Relaxed surfaces of BaV2O6 (C222)

Miller indices refer to the conventional cell with roughly a = 8.5 Å, b = 12.7 Å, c = 8.0 Å. A slab's termination, or an adsorbate's site, needn't be the most stable one. Unless it was free, the lattice is the bulk crystal's, which may come from another functional.

A (001) slab (3 Ba, 18 O and 6 V atoms), relaxed in RPBE with the first 17 atoms held:
27
Lattice="7.9135 0 0 -3.1633 7.2538 0 0 0 23.9527" pbc="T T F"
Ba -1.416 6.223 7.11
O 3.257 1.267 7.379
O 1.19 5.757 7.382
O 3.805 5.9 8.202
O 0.893 1.072 8.444
V 2.257 5.4 8.606
V 2.396 1.832 8.666
O 2.278 3.608 8.757
O 5.967 2.317 9.245
O -1.217 4.937 9.245
O 2.905 1.09 10.23
V -1.582 3.627 10.2
O 1.845 6.163 10.23
Ba 0 0 10.726
O -0.162 3.099 11.223
O 4.912 4.155 11.223
V 3.957 0 11.253
O 5.073 0.856 12.199
O -0.212 6.383 12.184
O 2.398 3.545 12.693
V 0.728 2.928 12.784
V 4.055 4.227 12.851
O 0.652 1.246 13.003
O 3.909 5.845 13.26
O 4.801 3.383 14.072
O -0.136 3.486 14.071
Ba 6.281 1.18 14.341

A (001) slab with H added as an adsorbate (3 Ba, 1 H, 18 O and 6 V atoms, net moment 1 μB), relaxed in RPBE with the first 17 atoms held:
28
Lattice="7.9135 0 0 -3.1633 7.2538 0 0 0 23.9527" pbc="T T F"
Ba -1.416 6.223 7.11
O 3.257 1.267 7.379
O 1.19 5.757 7.382
O 3.805 5.9 8.202
O 0.893 1.072 8.444
V 2.257 5.4 8.606
V 2.396 1.832 8.666
O 2.278 3.608 8.757
O 5.967 2.317 9.245
O -1.217 4.937 9.245
O 2.905 1.09 10.23
V -1.582 3.627 10.2
O 1.845 6.163 10.23
Ba 0 0 10.726
O -0.162 3.099 11.223
O 4.912 4.155 11.223
V 3.957 0 11.253
O -0.479 6.227 12.103
O 5.098 0.786 12.226
O 2.394 3.667 12.685
V 0.758 2.976 12.761
V 4.088 4.249 12.851
O 0.755 1.293 13.028
H -0.705 6.457 13.021
O 4.03 5.866 13.301
O -0.125 3.537 14.044
O 4.801 3.339 14.053
Ba 6.357 1.221 14.322

A (001) slab (6 Ba, 36 O and 12 V atoms), relaxed in r2SCAN with the first 26 atoms held:
54
Lattice="7.6215 0 0 -2.9036 7.0467 0 0 0 31.6617" pbc="T T F"
V 3.811 0 12.385
O -0.101 2.882 12.351
O 4.819 4.164 12.351
O 4.802 0.928 13.311
O -0.084 6.118 13.311
O 2.359 3.523 13.818
V 0.756 2.801 13.925
V 3.962 4.246 13.925
O 0.798 1.17 14.239
O 3.92 5.876 14.239
O -0.119 3.461 15.133
O 4.837 3.585 15.133
Ba 5.897 1.155 15.831
Ba -1.179 5.892 15.831
O 3.246 1.209 16.528
O 1.472 5.838 16.528
O 0.778 1.184 17.423
O 3.94 5.863 17.423
V 2.302 1.766 17.736
V 2.416 5.281 17.736
O 2.359 3.523 17.844
O 5.689 2.253 18.351
O -0.971 4.794 18.351
O 2.704 1.005 19.31
V -1.452 3.523 19.276
O 2.014 6.042 19.31
Ba -1.232 6.011 8.323
O 1.348 5.598 8.436
O 3.235 1.178 8.705
O 3.922 5.705 9.314
O 0.822 1.127 9.595
V 2.36 5.293 9.692
V 2.319 1.798 9.897
O 2.278 3.562 9.982
O 5.8 2.709 10.22
O -0.904 5.185 10.662
O 2.006 6.164 11.237
V -1.371 3.731 11.37
O 2.721 1.105 11.489
Ba 7.546 0.029 11.866
Ba -2.848 6.988 19.796
O -0.015 2.936 20.173
V 3.972 0.154 20.292
O 4.935 4.203 20.425
O 5.138 1.14 21
O 0.295 6.395 21.442
O 2.426 3.463 21.68
V 0.779 2.83 21.765
V 3.995 4.198 21.97
O 0.729 1.189 22.066
O 3.78 5.8 22.348
O -0.144 3.44 22.957
O 4.662 3.379 23.225
Ba 6.027 1.152 23.339

A (001) slab (6 Ba, 36 O and 12 V atoms), relaxed in r2SCAN with the first 22 atoms held:
54
Lattice="7.6215 0 0 -2.9036 7.0467 0 0 0 31.1543" pbc="T T F"
O 5.689 2.253 12.433
O -0.971 4.794 12.433
O 2.704 1.005 13.392
V -1.452 3.523 13.358
O 2.014 6.042 13.392
Ba 0 0 13.878
V 3.811 0 14.398
O -0.101 2.882 14.364
O 4.819 4.164 14.364
O 4.802 0.928 15.323
O -0.084 6.118 15.323
O 2.359 3.523 15.831
V 0.756 2.801 15.938
V 3.962 4.246 15.938
O 0.798 1.17 16.251
O 3.92 5.876 16.251
O -0.119 3.461 17.146
O 4.837 3.585 17.146
Ba 5.897 1.155 17.844
Ba -1.179 5.892 17.844
O 3.246 1.209 18.541
O 1.472 5.838 18.541
O 2.359 3.523 7.099
V 1.22 2.765 8.255
V 3.498 4.281 8.255
O 1.125 1.139 8.512
O 3.593 5.908 8.512
O 4.769 3.463 8.919
O -0.051 3.583 8.919
Ba 5.993 1.235 9.959
Ba -1.275 5.811 9.959
O 3.315 1.229 10.636
O 1.403 5.818 10.636
O 0.807 1.177 11.473
O 3.911 5.87 11.473
V 2.331 1.761 11.828
V 2.387 5.285 11.828
O 2.359 3.523 11.919
O 0.763 1.164 19.431
O 3.955 5.883 19.431
V 2.288 1.77 19.745
V 2.43 5.277 19.745
O 2.359 3.523 19.769
O 5.511 2.264 20.246
O -0.793 4.782 20.246
V -1.452 3.523 21.207
O 2.714 1.062 21.307
O 2.004 5.985 21.307
Ba 0 0 21.928
O -0.268 2.697 22.12
O 4.986 4.35 22.12
V 3.811 0 22.287
O 4.882 0.811 23.214
O -0.164 6.236 23.214

A (110) slab (6 Ba, 36 O and 12 V atoms), relaxed in r2SCAN with the first 23 atoms held:
54
Lattice="7.6215 0 0 0 7.9308 0 0 0 29.7434" pbc="T T F"
O 2.126 2.373 12.608
O 7.279 3.268 12.583
Ba 4.628 3.965 12.637
O 2.105 5.558 12.622
O 0.2 0.486 12.787
O 5.723 6.486 12.864
Ba 2.904 0 13.792
V 6.714 7.411 13.792
O 0.084 6.486 14.72
O 5.607 0.486 14.797
Ba 1.179 3.965 14.947
O 3.682 2.373 14.976
O 6.149 3.268 15.001
O 3.702 5.558 14.962
V 5.206 2.06 15.558
O 0.971 1.445 16.045
V 3.659 5.871 16.593
O 2.803 7.445 16.674
V 1.452 0.52 17.315
O 5.263 1.953 17.315
O 2.785 4.663 17.253
O 5.263 5.978 17.315
O 0.119 4.663 17.377
O 7.249 6.455 7.687
O 6.438 2.084 7.901
O 1.192 3.41 7.968
Ba 3.883 3.226 8.326
O 3.604 0.655 8.556
V 7.48 2.944 8.813
V 6.918 6.09 9.186
O 6.4 4.382 9.257
O 5.673 7.159 9.807
V 4.315 0.371 9.992
O 0.462 2.038 10.246
O 0.748 6.155 10.183
O 3.288 4.843 10.327
O 4.708 1.867 10.593
V 2.273 5.957 11.03
O 3.099 7.538 11.093
V 0.599 2.056 12.019
O 0.081 7.466 17.944
V 6.879 5.875 18.063
O 1.976 1.502 18.495
V 5.261 2.131 19.131
O 4.327 3.381 19.594
O 6.834 2.319 19.695
Ba 1.705 3.863 19.724
O 6.905 5.597 19.685
O 4.688 0.627 19.814
O 2.248 6.728 20.356
Ba 7.515 0.04 20.804
V 3.254 0.069 20.932
O 2.143 1.311 21.308
O 4.055 7.523 22.261

A (011) slab (12 Ba, 72 O and 24 V atoms), relaxed in r2SCAN with the first 51 atoms held:
108
Lattice="8.4803 0 0 0 14.9443 0 0 0 30.2108" pbc="T T F"
O 1.43 1.177 12.228
O 2.339 9.047 12.228
O 5.037 7.024 12.363
Ba 4.24 1.504 12.846
V 1.492 5.063 12.866
V 6.36 7.776 12.984
V 2.748 12.617 12.997
O 2.823 4.098 13.101
O 5.657 4.119 13.088
O 6.141 9.563 13.052
O 7.05 1.917 13.41
O 4.24 11.772 13.4
O 2.81 14.186 13.44
O 0 4.332 13.451
O 7.064 12.005 13.75
O 1.901 6.54 13.798
O 1.417 11.985 13.763
V 6.988 3.486 13.853
V 2.12 8.328 13.866
V 5.732 11.04 13.984
Ba 0 14.599 14.004
O 0.797 9.079 14.487
O 6.579 7.056 14.622
O 5.67 14.926 14.622
O 3.443 8.558 14.813
Ba 4.24 5.368 15.106
O 3.443 2.177 15.398
O 6.579 3.679 15.589
O 5.67 10.754 15.589
O 0.797 1.657 15.724
Ba 0 11.081 16.207
V 5.732 14.64 16.227
V 2.12 2.408 16.345
O 1.901 4.195 16.413
V 6.988 7.249 16.358
O 1.417 13.695 16.448
O 7.064 13.674 16.461
O 0 6.404 16.761
O 7.05 8.818 16.801
O 2.81 11.494 16.771
O 4.24 13.908 16.812
O 2.823 6.638 17.111
O 5.657 6.617 17.124
O 6.141 1.172 17.159
V 6.36 2.96 17.227
V 2.748 13.063 17.214
V 1.492 5.672 17.345
Ba 4.24 9.231 17.365
O 5.037 3.711 17.848
O 2.339 1.688 17.983
O 1.43 9.558 17.983
O 5.761 10.585 7.907
O 6.479 2.57 8.119
O 3.36 13.203 8.689
Ba 4.559 0.758 8.812
O 0.83 12.385 9.102
O 6.68 14.355 9.155
V 5.707 10.379 9.479
V 6.903 3.152 9.594
O 6.741 4.871 9.626
Ba 8.295 7.035 9.609
O 1.715 0.147 9.682
V 2.05 13.289 9.657
O 1.328 9.256 9.755
O 6.857 9.22 9.931
O 2.951 7.204 10.035
O 4.057 9.799 9.979
O 0.059 2.563 10.141
O 2.871 2.489 10.404
O 6.151 11.847 10.421
V 2.745 8.789 10.464
V 1.452 1.607 10.631
O 5.666 2.588 10.605
V 6.414 13.661 10.62
Ba 4.256 4.931 10.712
O 5.053 14.503 11.215
O 1.406 5.369 11.274
O 2.38 12.494 11.289
Ba 0.016 10.985 11.437
O 7.791 13.752 11.616
O 7.699 7.405 12.123
O 7.705 3.202 18.187
Ba 0.016 0.166 18.268
O 7.86 12.063 18.83
O 1.445 5.333 18.967
O 2.297 13.216 18.984
Ba 4.225 5.905 19.347
O 5.692 8.337 19.574
V 1.539 9.17 19.569
V 2.922 1.801 19.681
O 2.733 8.038 19.696
O 4.359 0.883 20.057
O 3.003 3.387 20.167
O 8.472 8.627 20.221
O 1.565 1.219 20.435
O 7.103 1.446 20.39
O 2.195 10.655 20.388
V 7.379 12.251 20.367
O 6.376 13.677 20.409
Ba 0.256 3.51 20.527
V 2.045 12.385 20.54
V 6.761 8.932 20.703
V 5.877 0.428 20.915
O 6.646 10.779 20.918
O 0.393 12.679 21.21
O 3.123 12.904 21.565
O 6.495 8.139 22.063
O 5.712 0.602 22.483

A (131) slab (9 Ba, 54 O and 18 V atoms), relaxed in r2SCAN with the first 27 atoms held:
81
Lattice="10.9993 0 0 2.4493 11.3496 0 0 0 25.5855" pbc="T T F"
O 5.054 0.274 11.312
O 8.725 0.307 11.417
O 6.572 4.575 11.717
O 1.715 3.212 12.019
O 9.954 5.154 11.964
Ba 3.676 5.146 12.149
Ba 7.73 7.042 12.178
Ba 11.785 8.938 12.206
V 1.381 1.649 12.401
O 8.902 9.506 12.619
V 7.62 10.558 12.71
V 8.991 1.048 12.846
O 6.207 9.458 12.81
O 7.957 2.46 13.044
O 3.361 9.547 12.978
O 10.719 1.469 13.076
V 6.769 3.757 13.149
O 12.336 6.232 13.078
V 10.81 5.763 13.418
O 5.291 3.185 13.539
O 4.735 7.274 13.546
O 2.381 1.092 13.58
V 4.715 8.913 13.66
O 9.981 7.156 13.779
O 11.184 11.238 14.009
O 5.388 0.052 14.089
O 7.31 5.045 14.274
O 9.215 8.679 7.591
O 5.908 7.243 7.989
O 1.681 7.254 7.98
O 0.587 0.391 8.392
O 3.872 0.837 8.791
Ba 11.022 11.227 8.856
O 3.304 5.136 8.998
O 6.525 1.547 9.095
Ba 2.094 2.711 9.1
Ba 5.963 4.659 9.099
V 9.035 8.187 9.105
V 1.996 6.262 9.214
O 4.634 9.485 9.301
V 5.785 8.122 9.351
O 11.544 5.026 9.468
O 9.019 6.367 9.558
O 9.246 3.642 9.741
V 3.474 10.789 9.676
O 7.452 8.681 9.786
V 5.025 1.342 9.869
O 10.19 8.971 9.997
V 9.977 5.006 10.182
O 13.059 10.12 10.156
O 4.453 2.901 10.294
O 5.509 6.963 10.527
O 2.179 7.081 10.653
O 1.548 0.694 10.882
O 10.724 4.627 14.699
O 3.408 4.673 14.806
O 12.339 8.958 15.173
O 4.798 9.391 15.337
Ba 0.175 0.167 15.456
Ba 9.639 9.244 15.548
O 7.798 7.321 15.71
Ba 3.946 2.044 15.758
O 1.244 2.503 15.903
V 7.077 5.863 15.866
O 6.641 2.419 16.116
O 9.516 2.439 16.229
V 10.949 3.536 16.154
V 3.692 5.436 16.241
O 5.406 6.082 16.197
O 2.473 6.716 16.562
V 12.742 8.315 16.682
V 7.921 2.968 17.008
O 7.853 4.841 16.999
O 2.554 0.034 17.1
V 4.734 9.747 17.119
O 3.699 4.248 17.334
O 11.299 8.352 17.445
O 2.926 9.462 17.391
O 11.137 4.391 17.476
O 5.821 8.961 17.978
O 7.813 2.369 18.472
